Relaxed surfaces of HfMo2O8 (P-3m1)

Miller indices refer to the conventional cell with roughly a = 5.8 Å, c = 6.6 Å. A slab's termination, or an adsorbate's site, needn't be the most stable one. Unless it was free, the lattice is the bulk crystal's, which may come from another functional.

A (0001) slab (2 Hf, 4 Mo and 16 O atoms), relaxed in r2SCAN:
22
Lattice="5.8407 0 0 -2.9203 5.0582 0 0 0 28.5569" pbc="T T F"
O 2.92 1.686 7.721
Mo 2.92 1.686 9.399
O 1.454 0.839 9.993
O 4.387 0.839 9.993
O 2.92 3.38 9.993
Hf 0 0 11.183
O 0 1.692 12.368
O -1.455 4.212 12.368
O 1.455 4.212 12.368
Mo 0 3.372 12.975
O 2.92 1.686 13.881
O 0 3.372 14.676
Mo 2.92 1.686 15.581
O 1.465 0.846 16.189
O 4.376 0.846 16.189
O 2.92 3.366 16.189
Hf 0 0 17.374
O 0 1.678 18.564
O -1.467 4.219 18.564
O 1.467 4.219 18.564
Mo 0 3.372 19.158
O 0 3.372 20.836

A (0001) slab with OH added as an adsorbate (1 H, 2 Hf, 4 Mo and 17 O atoms, net moment 1 μB), relaxed in r2SCAN with the first 17 atoms held:
24
Lattice="5.8407 0 0 -2.9203 5.0582 0 0 0 28.5569" pbc="T T F"
O 2.92 1.686 6.471
Mo 2.92 1.686 8.149
O 1.454 0.839 8.743
O 4.387 0.839 8.743
O 2.92 3.38 8.743
Hf 0 0 9.933
O 0 1.692 11.118
O -1.455 4.212 11.118
O 1.455 4.212 11.118
Mo 0 3.372 11.725
O 2.92 1.686 12.631
O 0 3.372 13.426
Mo 2.92 1.686 14.331
O 1.465 0.846 14.939
O 4.376 0.846 14.939
O 2.92 3.366 14.939
Hf 0 0 16.124
O 0.066 1.729 17.261
O -1.537 4.073 17.283
O 1.575 4.098 17.377
Mo -0.04 3.386 17.966
O 3.272 0.515 18.389
H 3.898 0.591 19.13
O -0.159 3.133 19.628

A (0001) slab (2 Hf, 4 Mo and 16 O atoms), relaxed in HSE06+D4 with the first 17 atoms held:
22
Lattice="5.8407 0 0 -2.9203 5.0582 0 0 0 28.5569" pbc="T T F"
O 2.92 1.686 6.471
Mo 2.92 1.686 8.149
O 1.454 0.839 8.743
O 4.387 0.839 8.743
O 2.92 3.38 8.743
Hf 0 0 9.933
O 0 1.692 11.118
O -1.455 4.212 11.118
O 1.455 4.212 11.118
Mo 0 3.372 11.725
O 2.92 1.686 12.631
O 0 3.372 13.426
Mo 2.92 1.686 14.331
O 1.465 0.846 14.939
O 4.376 0.846 14.939
O 2.92 3.366 14.939
Hf 0 0 16.124
O 0 1.689 17.298
O -1.457 4.214 17.298
O 1.457 4.214 17.298
Mo 0 3.372 17.884
O 0 3.372 19.548

A (0001) slab with OH added as an adsorbate (1 H, 2 Hf, 4 Mo and 17 O atoms, net moment 1 μB), relaxed in HSE06+D4 with the first 17 atoms held:
24
Lattice="5.8407 0 0 -2.9203 5.0582 0 0 0 28.5569" pbc="T T F"
O 2.92 1.686 6.471
Mo 2.92 1.686 8.149
O 1.454 0.839 8.743
O 4.387 0.839 8.743
O 2.92 3.38 8.743
Hf 0 0 9.933
O 0 1.692 11.118
O -1.455 4.212 11.118
O 1.455 4.212 11.118
Mo 0 3.372 11.725
O 2.92 1.686 12.631
O 0 3.372 13.426
Mo 2.92 1.686 14.331
O 1.465 0.846 14.939
O 4.376 0.846 14.939
O 2.92 3.366 14.939
Hf 0 0 16.124
O 1.439 4.123 17.231
O -1.377 4.326 17.268
O 0.103 1.641 17.378
Mo -0.028 3.385 17.931
O 4.048 1.955 18.44
H 4.308 1.369 19.17
O 0.143 3.608 19.579
